Relaxed surfaces of Hf4GaC2 (Cmcm)

Miller indices refer to the conventional cell with roughly a = 3.4 Å, b = 11.2 Å, c = 11.7 Å. A slab's termination, or an adsorbate's site, needn't be the most stable one. Unless it was free, the lattice is the bulk crystal's, which may come from another functional.

A (023) slab (16 C, 8 Ga and 32 Hf atoms), relaxed in r2SCAN with the first 22 atoms held:
56
Lattice="3.3708 0 0 1.6854 20.439 0 0 0 27.4753" pbc="T T F"
Hf 1.685 10.652 11.65
C 3.371 12.125 11.996
C 3.371 2.103 12.134
Ga 3.371 8.52 12.194
Hf 1.685 13.77 12.292
C 1.685 4.997 12.449
Ga 3.371 19.019 12.389
C 3.371 15.414 12.587
Hf 1.685 16.887 12.933
Hf 1.685 2.94 13.395
Hf 3.371 0.301 13.587
Hf 3.371 5.845 13.889
Hf 3.371 11.389 14.191
Hf 1.685 8.75 14.382
Hf 3.371 15.242 14.844
C 1.685 16.715 15.191
C 1.685 6.693 15.329
Ga 1.685 13.11 15.388
Hf 3.371 18.359 15.486
Ga 3.371 3.17 15.583
C 3.371 9.587 15.643
C 1.685 20.004 15.781
Hf 3.371 2.133 7.916
Hf 1.685 17.087 7.863
Hf 3.371 19.966 7.935
Hf 3.371 6.197 8.461
C 1.685 7.558 8.768
C 3.371 17.918 8.948
Ga 1.685 3.977 8.972
Ga 1.685 14.405 9.05
C 3.371 0.406 9.207
Hf 3.371 9.15 9.314
C 1.685 10.722 9.423
Hf 3.371 12.267 9.679
Hf 1.685 18.848 10.231
Hf 3.371 16.104 10.43
Hf 1.685 1.258 10.679
Hf 1.685 6.76 10.989
Hf 3.371 4.145 11.164
Hf 1.685 1.025 16.08
Hf 3.371 7.538 16.615
Hf 1.685 4.932 16.773
Hf 1.685 10.381 17.075
Hf 3.371 13.291 17.526
Hf 1.685 15.936 17.47
Hf 1.685 19.903 18.078
C 1.685 1.001 18.328
Hf 3.371 2.562 18.447
C 3.371 11.301 18.537
Ga 3.371 17.806 18.503
C 1.685 13.997 18.662
Ga 1.685 7.747 18.814
C 1.685 4.153 18.995
Hf 3.371 5.512 19.306
Hf 1.685 12.175 19.776
Hf 3.371 9.613 19.871

A (045) slab (24 C, 12 Ga and 48 Hf atoms), relaxed in r2SCAN with the first 34 atoms held:
84
Lattice="3.3708 0 0 1.6854 36.4285 0 0 0 26.8159" pbc="T T F"
Hf 3.371 33.236 11.234
Hf 1.685 19.706 11.343
Hf 3.371 22.352 11.384
C 1.685 34.849 11.672
Ga 3.371 2.029 11.792
C 1.685 5.561 11.847
Hf 3.371 14.119 12.114
Hf 1.685 25.202 12.13
Hf 3.371 36.286 12.147
C 3.371 8.416 12.414
Ga 1.685 11.947 12.469
C 1.685 15.556 12.588
Hf 3.371 28.053 12.877
Hf 1.685 30.698 12.917
Hf 3.371 17.168 13.026
Hf 1.685 3.638 13.135
Hf 3.371 6.284 13.176
C 1.685 18.781 13.465
Ga 1.685 22.389 13.584
C 3.371 25.921 13.639
Hf 1.685 9.134 13.923
Hf 3.371 20.218 13.939
Hf 1.685 34.479 13.906
C 1.685 28.776 14.206
Ga 3.371 32.307 14.261
C 3.371 35.916 14.381
Hf 3.371 11.985 14.669
Hf 1.685 14.63 14.71
Hf 3.371 1.1 14.819
Hf 3.371 23.998 14.928
Hf 1.685 26.644 14.968
C 1.685 2.713 15.257
Ga 1.685 6.321 15.376
C 3.371 9.853 15.431
Hf 3.371 3.271 7.531
Hf 1.685 5.842 7.638
C 3.371 1.302 8.453
Hf 1.685 9.937 8.561
C 1.685 4.036 8.823
Ga 3.371 7.641 8.827
Hf 3.371 20.854 8.857
C 3.371 11.267 8.981
Hf 1.685 23.725 9.23
Hf 3.371 26.314 9.462
Hf 1.685 35.765 9.549
Hf 1.685 1.948 9.654
Hf 1.685 12.817 9.656
Ga 3.371 18.095 9.84
C 3.371 14.375 9.899
C 1.685 21.591 10.017
Hf 3.371 4.853 10.346
Hf 1.685 15.891 10.288
Hf 3.371 30.295 10.341
C 3.371 24.471 10.582
Ga 1.685 28.065 10.667
C 1.685 31.667 10.731
Hf 1.685 7.681 11.05
Hf 3.371 10.3 11.128
Hf 3.371 4.146 15.687
Hf 3.371 29.446 15.704
Hf 1.685 18.444 15.768
C 1.685 12.745 16.031
C 3.371 19.942 16.149
Ga 3.371 16.23 16.219
Hf 1.685 21.514 16.39
Hf 1.685 32.296 16.405
Hf 3.371 34.938 16.572
Hf 3.371 7.982 16.697
Hf 1.685 10.607 16.807
C 3.371 23.043 17.079
Hf 3.371 13.391 17.239
Ga 3.371 26.646 17.19
C 1.685 30.227 17.237
Hf 1.685 2.426 17.544
Hf 1.685 24.378 17.491
C 3.371 32.895 17.6
Ga 3.371 0.289 17.769
C 3.371 3.931 17.92
Hf 1.685 5.495 18.171
Hf 1.685 28.419 18.404
Hf 3.371 30.983 18.549
C 3.371 7.032 18.842
Ga 3.371 10.686 19.081
Hf 1.685 8.374 19.295

A (132) slab (20 C, 10 Ga and 40 Hf atoms), relaxed in r2SCAN:
70
Lattice="7.5389 0 0 -3.0176 12.7013 0 0 0 26.1704" pbc="T T F"
Hf 2.077 8.735 7.63
Ga 3.879 0.569 7.998
Hf 1.253 0.747 8.065
C 0.036 9.204 8.142
C 0.76 2.763 8.441
Hf 6.056 2.102 8.575
C 5.292 4.194 8.617
Hf -0.113 4.731 8.575
Hf 3.021 3.447 8.748
Ga 2.113 6.299 8.685
Hf -2.278 9.616 8.679
C 2.971 10.182 8.914
Hf 4.729 6.325 9.064
Hf 0.815 10.725 9.44
Hf -0.023 7.783 9.804
Hf 3.467 12.162 9.983
C 5.267 8.193 10.287
Ga -1.412 12.097 10.357
C 6.038 1.688 10.735
Hf 3.855 1.066 10.761
Hf 2.998 8.75 10.822
Hf 0.716 2.448 10.853
C 2.989 3.174 10.911
Hf 5.213 3.798 10.927
Ga -0.143 5.423 11.211
Hf 2.527 5.407 11.296
C 0.76 9.319 11.264
Hf -1.397 9.684 11.795
Hf 5.187 6.816 12.132
Hf 1.26 11.179 12.525
Ga 3.931 11.158 12.517
C 3.004 7.233 12.59
C 3.781 0.697 12.998
Hf 1.612 0.06 13.069
Hf 6.035 1.429 13.085
Hf 2.92 2.798 13.101
Hf 0.757 7.779 13.085
C 0.75 2.161 13.173
Hf 0.254 4.38 13.645
C -1.491 8.326 13.581
Ga 5.122 4.401 13.653
Hf 3.865 8.743 14.038
Hf 2.911 5.875 14.375
C 0.754 6.24 14.907
Hf -1.013 10.152 14.874
Ga 1.657 10.136 14.96
Hf 3.839 11.761 15.243
Hf 3.815 0.41 15.317
Hf -1.485 6.809 15.348
C -1.476 12.385 15.26
C 6.032 1.17 15.436
Hf 0.676 1.792 15.409
Ga 2.926 3.462 15.813
C 3.785 7.366 15.883
Hf 5.586 3.397 16.188
Hf 1.537 7.776 16.366
Hf 0.698 4.834 16.73
Hf 4.324 9.234 17.107
C 6.081 5.377 17.256
Hf -1.507 12.112 17.422
Hf 3.792 5.943 17.492
Ga -0.599 9.26 17.485
Hf 6.014 0.756 17.595
Hf 1.626 10.827 17.595
C 3.76 11.365 17.553
C 3.772 0.095 17.729
C 1.478 6.355 18.028
Hf 3.279 2.11 18.105
Ga 0.652 2.288 18.173
Hf -0.563 6.824 18.54

A (112) slab (16 C, 8 Ga and 32 Hf atoms), relaxed in r2SCAN:
56
Lattice="5.8405 0 0 1.9454 13.341 0 0 0 26.2057" pbc="T T F"
Hf 1.018 1.499 7.648
Ga 6.956 12.916 7.637
C 6.704 8.64 7.853
C 5.767 3.09 8.412
Hf 1.963 10.243 8.559
Hf 4.573 12.233 8.731
Hf 1.853 7.197 8.991
Hf 4.918 8.684 9.013
Hf 3.953 1.971 9.097
Hf 5.273 5.094 9.092
C 1.958 0.876 9.532
Ga 2.702 4.715 9.708
C 2.895 8.711 10.17
C 5.868 7.069 10.298
Hf 2.048 13.096 10.315
Hf 0.892 2.694 10.369
Ga 6.081 11.01 10.594
C 4.839 1.621 11.077
Hf 3.507 10.605 11.337
Hf 6.982 8.575 11.604
Hf 2.903 0.428 11.734
Hf 3.929 7.09 11.693
Hf 0.894 5.563 11.822
Hf 4.173 3.726 11.856
C 2.901 12.592 12.374
Ga 1.801 3.142 12.931
Hf 5.728 1.115 13.041
C 4.845 5.495 13.134
C 1.973 7.134 13.072
Hf 6.929 11.514 13.165
Ga 5.016 9.487 13.275
C 3.916 0.036 13.832
Hf 2.644 8.903 14.349
Hf 5.924 7.065 14.383
Hf 2.888 5.538 14.512
Hf 3.915 12.2 14.472
Hf 5.676 4.054 14.601
Hf 3.311 2.024 14.869
C 1.978 11.007 15.129
Ga 0.737 1.618 15.612
Hf 5.925 9.935 15.836
C 0.95 5.56 15.908
Hf 6.715 12.873 15.891
C 3.923 3.918 16.036
Ga 4.115 7.913 16.498
C 4.859 11.753 16.674
Hf 1.544 7.535 17.114
Hf 2.865 10.658 17.109
Hf 1.899 3.945 17.192
Hf 4.965 5.432 17.214
Hf 2.244 0.396 17.475
Hf 4.855 2.386 17.647
C 6.891 9.539 17.793
C 5.954 3.988 18.353
Hf 5.8 11.129 18.558
Ga 7.647 13.054 18.569

A (111) slab (32 C, 16 Ga and 64 Hf atoms), relaxed in r2SCAN:
112
Lattice="11.6809 0 0 0.9727 12.1134 0 0 0 27.4428" pbc="T T F"
Hf 12.644 12.102 7.841
Hf 2.882 4.799 7.97
Hf 8.788 4.822 7.994
Hf 9.865 10.644 8.072
Hf 3.902 10.828 8.055
C 1.865 6.585 8.315
C 7.713 6.567 8.35
Ga 1.103 2.78 8.363
Ga 6.935 2.973 8.479
Hf 1.427 8.754 8.466
Hf 7.274 8.69 8.586
C 9.794 0.312 8.85
C 3.799 0.321 8.987
Ga 4.663 8.539 9.235
C 8.033 10.771 9.179
Hf 5.901 5.628 9.277
Hf 11.721 5.662 9.277
Ga 10.554 8.417 9.312
C 1.984 10.924 9.288
Hf 4.48 2.372 9.459
Hf 10.354 2.448 9.586
C 3.891 4.667 9.902
Hf 7.881 0.562 10.03
C 9.75 4.665 9.951
Hf 2.032 0.61 10.208
Hf 8.683 6.631 10.337
Hf 2.836 6.651 10.301
Hf 5.852 11.228 10.611
Hf 11.712 11.223 10.695
Hf 2.06 3.774 10.968
Hf 7.905 3.779 11.004
Hf 2.86 9.795 11.074
Hf 8.722 9.777 11.081
C 0.951 5.765 11.263
C 6.78 5.762 11.277
Hf 6.142 8.006 11.566
Hf 11.994 7.991 11.617
Ga 6.021 1.858 11.662
Ga 0.167 1.881 11.754
C 3.927 11.613 11.941
C 9.732 11.629 11.895
Hf 4.852 4.761 12.191
Hf 10.696 4.75 12.197
C 0.977 10.022 12.415
C 6.828 10.026 12.389
Hf 9.356 1.601 12.627
Hf 3.547 1.62 12.676
Ga 3.721 7.686 12.693
Ga 9.551 7.697 12.695
C 2.915 3.779 13.092
C 8.753 3.783 13.113
Hf 2.091 11.816 13.231
Hf 7.924 11.819 13.203
Hf 1.829 5.744 13.309
Hf 7.684 5.755 13.334
Hf 4.872 10.39 13.707
Hf 10.704 10.397 13.736
Hf 1.094 2.93 14.134
Hf 6.92 2.919 14.109
Hf 1.804 8.971 14.212
Hf 7.652 8.969 14.24
C 5.85 4.891 14.33
C 11.689 4.895 14.351
Ga 5.053 0.977 14.748
Ga 10.882 0.988 14.75
Hf 5.247 7.073 14.815
Hf 11.056 7.053 14.767
C 2.918 10.765 15.028
C 8.748 10.762 15.054
Hf 3.907 3.924 15.245
Hf 9.752 3.913 15.252
C 5.844 9.159 15.548
C 11.649 9.174 15.502
Ga 2.755 6.793 15.689
Hf 2.61 0.683 15.826
Ga 8.582 6.815 15.781
Hf 8.462 0.668 15.877
C 1.972 2.909 16.18
C 7.823 2.912 16.166
Hf 6.699 4.894 16.439
Hf 1.035 10.992 16.369
Hf 6.854 11.01 16.362
Hf 0.863 4.9 16.475
Hf 3.864 9.564 16.748
Hf 9.724 9.559 16.832
Hf 5.921 2.043 17.106
Hf 11.767 2.023 17.142
Hf 0.891 8.064 17.235
Hf 6.722 8.112 17.413
C 4.853 4.009 17.492
C 10.712 4.007 17.54
Hf 4.25 6.226 17.857
Hf 10.124 6.302 17.984
Ga 4.05 0.257 18.131
Ga 9.941 0.135 18.208
Hf 2.882 3.012 18.165
Hf 8.702 3.046 18.166
C 1.911 9.863 18.155
C 7.543 10.016 18.263
C 10.805 8.353 18.455
C 4.809 8.362 18.592
Hf 8.302 12.097 18.857
Ga 7.669 5.701 18.964
Hf 2.468 12.033 18.977
C 1.057 2.089 19.127
C 6.89 2.107 19.093
Ga 1.819 5.894 19.08
Hf 5.816 3.852 19.449
Hf 11.674 9.959 19.388
Hf 5.711 10.144 19.371
Hf 11.721 3.874 19.473
Hf 2.932 8.686 19.602

A (012) slab (16 C, 8 Ga and 32 Hf atoms), relaxed in r2SCAN with the first 18 atoms held:
56
Lattice="3.3708 0 0 0 25.2319 0 0 0 26.1546" pbc="T T F"
Ga 0 9.652 11.058
C 0 3.28 11.811
C 1.685 6.19 11.756
Ga 1.685 25.049 12.509
Hf 0 12.751 12.675
Hf 0 16.655 12.836
Hf 1.685 4.269 12.955
C 1.685 18.16 12.993
Hf 0 7.213 13.077
Hf 0 19.829 13.077
Hf 1.685 10.158 13.199
C 1.685 21.498 13.162
Hf 0 23.003 13.319
Hf 0 1.676 13.479
Ga 1.685 14.609 13.645
C 0 11.147 14.344
C 1.685 8.237 14.398
Ga 0 4.775 15.097
Hf 0 2.751 7.636
Hf 0 6.908 7.655
C 1.685 8.325 7.782
Hf 1.685 0.208 8.035
C 1.685 11.608 8.039
Hf 0 9.906 8.164
Hf 0 13.044 8.162
Ga 1.685 4.757 8.415
C 0 1.222 9.153
C 1.685 23.766 9.366
Ga 0 20.031 10
Hf 1.685 7.765 10.097
Hf 1.685 11.712 10.303
C 0 13.213 10.367
Hf 0 24.607 10.403
Hf 1.685 2.309 10.487
Hf 1.685 14.865 10.522
Hf 0 5.193 10.589
C 0 16.466 10.624
Hf 1.685 18.007 10.686
Hf 1.685 21.991 10.809
Hf 1.685 17.75 15.217
Hf 1.685 21.661 15.483
C 0 23.215 15.539
Hf 1.685 24.797 15.458
Hf 0 9.269 15.586
Hf 1.685 12.192 15.646
C 0 1.219 15.787
Hf 0 15.053 15.758
Hf 1.685 2.617 15.901
Hf 1.685 6.752 15.949
Ga 0 19.602 16.38
C 1.685 16.127 16.925
C 0 13.192 17.013
Ga 1.685 9.509 17.763
Hf 0 17.092 17.891
Hf 1.685 14.19 18.164
Hf 0 11.563 18.463

A (012) slab (16 C, 8 Ga and 32 Hf atoms), relaxed in r2SCAN with the first 19 atoms held:
56
Lattice="3.3708 0 0 0 25.2319 0 0 0 25.9183" pbc="T T F"
C 0 3.28 11.408
C 1.685 6.19 11.354
Ga 1.685 25.049 12.107
Hf 0 12.751 12.273
Hf 0 16.655 12.433
Hf 1.685 4.269 12.553
C 1.685 18.16 12.591
Hf 0 7.213 12.675
Hf 0 19.829 12.675
Hf 1.685 10.158 12.797
C 1.685 21.498 12.76
Hf 0 23.003 12.917
Hf 0 1.676 13.077
Ga 1.685 14.609 13.243
C 0 11.147 13.942
C 1.685 8.237 13.996
Ga 0 4.775 14.695
Hf 1.685 17.708 14.861
Hf 1.685 21.613 15.021
Hf 1.685 0.234 7.672
Hf 0 22.63 7.825
C 0 1.222 8.744
C 1.685 23.565 8.855
Ga 0 20.063 9.318
Hf 1.685 7.728 9.836
Hf 1.685 11.832 9.846
C 0 13.229 9.961
Hf 0 24.576 10.032
Hf 1.685 2.18 10.155
Hf 0 5.159 10.176
C 0 16.459 10.203
Hf 1.685 14.873 10.29
Hf 1.685 18.004 10.269
Hf 1.685 21.907 10.518
Ga 0 9.699 10.635
C 0 23.165 15.145
Hf 0 9.236 15.166
Hf 1.685 24.804 15.242
Hf 1.685 12.132 15.258
Hf 0 15.092 15.338
C 0 1.231 15.385
Hf 1.685 2.706 15.482
Hf 1.685 6.67 15.644
Ga 0 19.639 15.935
C 1.685 15.917 16.375
C 0 13.233 16.587
Ga 1.685 9.715 17.329
Hf 0 22.688 17.272
Hf 0 4.522 17.626
Hf 0 1.378 17.66
C 1.685 2.939 17.704
Hf 1.685 14.255 17.702
C 1.685 6.16 17.957
Hf 0 7.555 18.086
Hf 0 11.713 18.113
Ga 1.685 24.532 18.324

A (021) slab (12 C, 6 Ga and 24 Hf atoms), relaxed in r2SCAN with the first 19 atoms held:
42
Lattice="3.3708 0 0 1.6854 12.9456 0 0 0 29.8591" pbc="T T F"
Hf 1.685 4.811 12.272
Ga 1.685 0.313 12.543
Hf 3.371 10.096 12.697
Ga 3.371 6.933 12.851
Hf 3.371 2.436 13.122
C 1.685 3.546 14.151
C 1.685 10.123 14.368
Hf 1.685 12.379 14.56
Hf 1.685 7.839 14.742
Hf 3.371 4.831 15.219
Hf 1.685 1.823 15.696
Hf 3.371 10.229 15.878
C 3.371 12.485 16.07
C 1.685 6.116 16.287
Hf 3.371 7.226 17.316
Ga 3.371 2.729 17.587
Hf 1.685 12.512 17.741
Ga 1.685 9.349 17.895
Hf 1.685 4.852 18.166
Ga 1.685 10.821 7.368
Ga 1.685 4.593 7.772
Hf 1.685 7.638 7.95
Hf 1.685 0.082 8.105
C 3.371 1.109 9.072
C 3.371 7.71 9.323
Hf 3.371 9.987 9.484
Hf 3.371 5.409 9.687
Hf 1.685 2.417 10.165
Hf 1.685 12.353 10.648
Hf 1.685 7.861 10.898
C 1.685 10.104 11.032
C 3.371 3.676 11.214
C 3.371 5.967 19.243
C 3.371 12.567 19.516
Hf 1.685 1.882 19.58
Hf 3.371 10.316 19.792
Hf 1.685 7.284 20.167
Hf 3.371 4.209 20.751
C 3.371 1.98 20.925
Hf 1.685 12.713 20.969
C 3.371 8.491 21.367
Hf 1.685 9.582 22.182

A (001) slab (8 C, 4 Ga and 16 Hf atoms), relaxed in r2SCAN:
28
Lattice="3.3708 0 0 0 11.184 0 0 0 26.6755" pbc="T T F"
Ga 1.685 4.403 7.603
Hf 0 6.486 7.638
Hf 0 2.853 9.118
Hf 1.685 8.587 9.157
C 0 7.159 9.719
C 1.685 1.451 9.795
Hf 1.685 5.594 10.413
Hf 0 0.025 10.523
C 0 4.028 11.066
C 1.685 9.669 11.125
Hf 1.685 2.675 11.666
Hf 0 8.261 11.676
Hf 0 4.699 13.291
Ga 1.685 6.805 13.312
Ga 0 1.213 13.364
Hf 1.685 10.291 13.385
Hf 1.685 2.669 15
Hf 0 8.267 15.009
C 0 4.077 15.551
C 1.685 9.62 15.609
Hf 1.685 5.617 16.152
Hf 0 0.002 16.263
C 0 7.043 16.88
C 1.685 1.567 16.957
Hf 0 2.995 17.519
Hf 1.685 8.445 17.558
Hf 1.685 0.894 19.038
Ga 0 9.995 19.073

A (027) slab (28 C, 14 Ga and 56 Hf atoms), relaxed in r2SCAN with the first 49 atoms held:
98
Lattice="3.3708 0 0 1.6854 40.8482 0 0 0 29.0828" pbc="T T F"
Hf 1.685 11.963 11.704
Hf 1.685 23.632 11.71
Hf 3.371 39.178 11.993
Hf 3.371 9.049 12.144
Hf 1.685 19.768 12.295
Hf 1.685 6.135 12.584
C 3.371 13.152 12.64
Hf 3.371 35.314 12.577
C 1.685 33.807 12.709
Ga 3.371 21.777 12.894
Hf 3.371 32.152 12.943
Ga 1.685 1.68 12.992
C 1.685 10.305 13.246
C 1.685 30.498 13.177
Hf 3.371 17.321 13.302
Hf 3.371 28.99 13.309
Hf 3.371 3.689 13.591
Hf 1.685 14.408 13.742
Hf 3.371 25.126 13.893
Hf 3.371 11.494 14.182
C 1.685 18.51 14.238
Hf 1.685 40.673 14.176
C 3.371 39.166 14.307
Ga 1.685 27.135 14.493
Hf 1.685 37.511 14.541
Ga 3.371 7.038 14.59
C 3.371 15.663 14.845
C 3.371 35.857 14.776
Hf 1.685 22.68 14.901
Hf 1.685 34.349 14.907
Hf 1.685 9.047 15.189
Hf 3.371 19.766 15.341
Hf 1.685 30.485 15.492
Hf 1.685 5.184 15.774
Hf 1.685 16.853 15.78
C 3.371 23.869 15.837
C 3.371 3.676 15.905
Hf 1.685 2.022 16.14
Ga 3.371 32.494 16.091
Ga 1.685 12.397 16.189
C 3.371 0.367 16.374
C 1.685 21.022 16.443
Hf 3.371 28.039 16.499
Hf 3.371 39.708 16.505
Hf 3.371 14.406 16.788
Hf 1.685 25.125 16.939
Hf 3.371 35.844 17.09
Hf 3.371 10.542 17.372
Hf 3.371 22.211 17.379
Hf 3.371 3.799 7.685
Hf 1.685 19.239 7.811
Ga 1.685 5.946 7.985
C 3.371 17.783 7.962
C 3.371 14.506 8.339
Hf 1.685 16.147 8.407
Hf 1.685 1.27 8.46
Hf 1.685 13.088 8.479
Hf 1.685 8.972 9.257
Hf 1.685 39.327 9.255
C 3.371 2.465 9.41
Hf 3.371 24.626 9.385
C 1.685 23.165 9.516
Ga 3.371 11.106 9.63
Hf 3.371 21.463 9.775
C 1.685 19.832 9.943
C 3.371 40.453 10.035
Hf 3.371 6.571 10.082
Hf 3.371 18.322 10.161
Hf 1.685 3.694 10.57
Hf 3.371 14.388 10.712
Hf 3.371 0.871 10.988
Hf 1.685 29.968 10.998
C 1.685 7.799 11.072
C 3.371 28.514 11.118
Ga 1.685 37.144 11.234
Ga 1.685 16.427 11.294
Hf 1.685 26.8 11.373
C 3.371 25.148 11.528
C 3.371 4.965 11.669
C 1.685 29.212 17.42
Hf 3.371 7.425 17.493
C 1.685 9.082 17.546
Ga 1.685 37.872 17.613
Ga 3.371 17.633 17.86
C 1.685 5.745 17.955
C 3.371 26.371 18.006
Hf 3.371 4.303 18.089
Hf 1.685 33.354 18.05
Hf 1.685 19.798 18.237
Hf 3.371 30.441 18.503
C 3.371 34.346 18.926
Hf 1.685 27.577 18.999
Ga 1.685 22.998 19.461
C 1.685 31.741 19.611
Hf 3.371 25.164 19.825
Hf 3.371 32.926 20.518
Ga 3.371 28.309 21.073
Hf 1.685 30.47 21.388

A (110) slab (16 C, 8 Ga and 32 Hf atoms), relaxed in r2SCAN:
56
Lattice="5.8405 0 0 0 11.6755 0 0 0 27.4079" pbc="T T F"
Hf 0.487 8.757 7.64
C 0.916 6.553 7.894
C 0.916 10.961 7.894
Hf 1.933 1.11 8.03
Hf 1.933 4.728 8.03
Ga 3.707 8.757 8.345
Ga 0.053 2.919 8.783
Hf 4.934 5.949 9.062
Hf 4.934 11.564 9.062
Hf 1.901 7.148 9.776
Hf 1.901 10.365 9.776
C 2.946 0.709 9.942
C 2.946 5.129 9.942
Hf 3.579 2.919 10.218
Hf 5.176 8.757 10.705
C 5.827 6.545 10.957
C 5.827 10.969 10.957
Hf 1.083 1.279 11.189
Hf 1.083 4.559 11.189
Ga 2.752 8.757 11.853
Hf 3.882 0.005 12.12
Hf 3.882 5.833 12.12
Ga 5.069 2.919 12.449
Hf 0.856 7.076 12.934
Hf 0.856 10.438 12.934
C 1.942 0.702 13.246
C 1.942 5.136 13.246
Hf 2.546 2.919 13.372
Hf 4.271 8.757 14.036
C 4.875 6.539 14.162
C 4.875 10.974 14.162
Hf 0.121 1.238 14.474
Hf 0.121 4.6 14.474
Ga 1.749 8.757 14.958
Hf 2.936 5.842 15.288
Hf 2.936 11.671 15.288
Ga 4.065 2.919 15.555
Hf 5.734 7.117 16.219
Hf 5.734 10.396 16.219
C 0.99 0.707 16.451
C 0.99 5.131 16.451
Hf 1.641 2.919 16.703
Hf 3.238 8.757 17.19
C 3.871 6.546 17.466
C 3.871 10.967 17.466
Hf 4.917 1.311 17.632
Hf 4.917 4.527 17.632
Hf 1.884 0.111 18.346
Hf 1.884 5.726 18.346
Ga 0.924 8.757 18.625
Ga 3.111 2.919 19.063
Hf 4.885 6.948 19.378
Hf 4.885 10.566 19.378
C 0.061 0.715 19.514
C 0.061 5.123 19.514
Hf 0.49 2.919 19.768
